Relaxed structures from a DFT study of these cases:
- Sc in place of one Co atom 0.7 Å below the Si-terminated CoSi2(111) surface
- Sc in place of one Co atom 3.8 Å below the Si-terminated CoSi2(111) surface

They can include metastable forms, forms that only their symmetry keeps from distorting, and reference structures, such as a clean host or a free molecule. Many lattices were held, and may come from another functional. Learned potentials proposed many of the starting structures, and made any amorphous part.

A slab (15 Co, 1 Sc and 32 Si atoms), relaxed in rev-vdW-DF2 with the first 12 atoms held:
48
Lattice="7.5604 0 0 -3.7802 6.5475 0 0 0 24.3" pbc="T T F"
Si 0 2.183 5.5
Si 3.78 2.183 5.5
Si -1.89 5.456 5.5
Si 1.89 5.456 5.5
Co 1.89 1.091 6.272
Co 5.67 1.091 6.272
Co 0 4.365 6.272
Co 3.78 4.365 6.272
Si 0 0 7.043
Si 3.78 0 7.043
Si -1.89 3.274 7.043
Si 1.89 3.274 7.043
Si 1.893 1.093 8.56
Si 5.666 1.091 8.552
Si 0.005 4.37 8.568
Si 3.782 4.36 8.553
Co 3.781 6.535 9.343
Co 3.778 0.014 9.379
Co 1.911 3.272 9.399
Co 5.662 3.272 9.359
Si -0.005 2.172 10.098
Si 1.892 5.465 10.149
Si 3.799 2.182 10.216
Si -1.893 5.454 10.152
Si 3.759 6.539 11.642
Si 3.771 0.024 11.678
Si -1.881 3.271 11.661
Si 1.952 3.275 11.712
Co 0.037 2.174 12.384
Co -1.911 5.464 12.464
Co 1.865 5.478 12.474
Co 3.852 2.183 12.607
Si 1.929 1.092 13.245
Si -0.015 4.343 13.183
Si 3.751 4.388 13.279
Si 5.726 1.087 13.352
Si 0.082 2.157 14.616
Si -1.915 5.442 14.712
Si 1.744 5.433 14.757
Si 3.82 2.215 14.951
Co -0.109 4.227 15.482
Co 1.854 1.076 15.591
Co 3.642 4.534 15.605
Si 1.845 3.283 16.138
Si -0.126 6.405 16.373
Sc 6.211 0.907 16.467
Si -2.047 3.556 16.46
Si -2.808 6.011 16.968

A slab (15 Co, 1 Sc and 32 Si atoms), relaxed in rev-vdW-DF2 with the first 12 atoms held:
48
Lattice="7.5604 0 0 -3.7802 6.5475 0 0 0 24.3" pbc="T T F"
Si 0 2.183 5.5
Si 3.78 2.183 5.5
Si -1.89 5.456 5.5
Si 1.89 5.456 5.5
Co 1.89 1.091 6.272
Co 5.67 1.091 6.272
Co 0 4.365 6.272
Co 3.78 4.365 6.272
Si 0 0 7.043
Si 3.78 0 7.043
Si -1.89 3.274 7.043
Si 1.89 3.274 7.043
Si 1.903 1.089 8.557
Si 5.67 1.091 8.555
Si -0.008 4.355 8.557
Si 3.775 4.376 8.557
Co 0.008 0.02 9.363
Co 1.89 3.273 9.391
Co 5.649 3.27 9.363
Co 0.014 6.53 9.363
Si -1.89 5.455 10.138
Si -0.014 2.197 10.158
Si 3.774 2.162 10.157
Si 1.91 5.46 10.158
Si 0.013 0.064 11.655
Si 1.89 3.273 11.709
Si 5.607 3.251 11.655
Si 0.05 6.502 11.655
Co -1.891 5.455 12.45
Co 3.737 2.083 12.498
Co -0.063 2.269 12.499
Co 1.997 5.466 12.499
Si 1.773 1.09 13.216
Si 3.839 4.261 13.218
Si 0.059 4.466 13.217
Si 5.671 1.09 13.323
Si -1.89 5.456 14.715
Si 3.587 1.892 14.776
Si -0.157 2.495 14.777
Si 2.239 5.435 14.777
Co 1.424 1.086 15.524
Co 4.02 3.963 15.525
Co 0.228 4.773 15.525
Si 1.89 3.273 16.069
Sc 5.669 1.092 16.366
Si 3.209 0.107 16.471
Si -1.511 3.715 16.471
Si 3.972 6.002 16.47

A slab (15 Co, 1 Sc and 32 Si atoms), relaxed in rev-vdW-DF2 with the first 12 atoms held:
48
Lattice="7.5604 0 0 -3.7802 6.5475 0 0 0 24.3" pbc="T T F"
Si 0 2.183 5.5
Si 3.78 2.183 5.5
Si -1.89 5.456 5.5
Si 1.89 5.456 5.5
Co 1.89 1.091 6.272
Co 5.67 1.091 6.272
Co 0 4.365 6.272
Co 3.78 4.365 6.272
Si 0 0 7.043
Si 3.78 0 7.043
Si -1.89 3.274 7.043
Si 1.89 3.274 7.043
Si 5.67 1.092 8.548
Si 1.892 1.091 8.559
Si 0.01 4.359 8.562
Si 3.782 4.364 8.559
Co 3.785 0.001 9.359
Co 7.555 0.003 9.365
Co 1.901 3.267 9.402
Co 5.672 3.269 9.359
Si -1.889 5.456 10.136
Si -0.004 2.182 10.178
Si 3.794 2.174 10.189
Si 1.889 5.46 10.178
Si 7.54 0.012 11.66
Si -1.881 3.269 11.657
Si 1.913 3.261 11.702
Si 0.009 6.542 11.657
Co -1.906 5.466 12.435
Co 0.003 2.195 12.515
Co 3.828 2.155 12.537
Co 1.881 5.448 12.515
Si 1.899 1.1 13.249
Si 3.778 4.353 13.249
Si 5.712 1.067 13.294
Si -0.025 4.38 13.279
Si -1.959 5.497 14.634
Si 0.06 2.226 14.788
Si 3.75 2.2 14.805
Si 1.883 5.384 14.788
Co 1.934 1.069 15.616
Co 3.822 4.339 15.616
Co -0.113 4.431 15.634
Si 1.871 3.286 16.248
Si 4.019 0.12 16.327
Si 5.687 3.008 16.326
Sc 6.886 0.39 16.634
Si -1.967 5.501 17.009

A slab (15 Co, 1 Sc and 32 Si atoms), relaxed in rev-vdW-DF2 with the first 12 atoms held:
48
Lattice="7.5604 0 0 -3.7802 6.5475 0 0 0 24.3" pbc="T T F"
Si 0 2.183 5.5
Si 3.78 2.183 5.5
Si -1.89 5.456 5.5
Si 1.89 5.456 5.5
Co 1.89 1.091 6.272
Co 5.67 1.091 6.272
Co 0 4.365 6.272
Co 3.78 4.365 6.272
Si 0 0 7.043
Si 3.78 0 7.043
Si -1.89 3.274 7.043
Si 1.89 3.274 7.043
Si 5.62 1.069 8.548
Si 0.044 4.333 8.549
Si 3.786 4.42 8.548
Si 1.89 1.091 8.573
Co -1.89 3.274 9.336
Co 7.503 0.063 9.39
Co 1.973 3.292 9.39
Co -0.026 6.467 9.391
Si 3.821 2.108 10.115
Si 0.044 2.256 10.115
Si -1.976 5.458 10.115
Si 1.89 5.456 10.272
Si 5.67 3.273 11.586
Si -0.105 0.245 11.674
Si 2.154 3.241 11.674
Si -0.161 6.335 11.674
Co 3.954 1.87 12.442
Co 0.183 2.489 12.442
Co -2.248 5.461 12.442
Si 1.889 1.091 13.213
Si 5.949 1.417 13.263
Si 3.923 3.96 13.264
Si -0.423 4.443 13.263
Sc 1.889 5.456 13.271
Si 3.813 2.068 14.797
Si 0.081 2.268 14.797
Si -2.006 5.483 14.798
Co 5.757 1.09 15.532
Co 3.735 4.289 15.533
Co -0.044 4.441 15.533
Co 1.889 1.091 15.584
Si 1.889 5.456 15.962
Si 5.67 3.273 16.186
Si 0.108 0.044 16.259
Si 3.686 0.072 16.258
Si 1.873 3.157 16.259
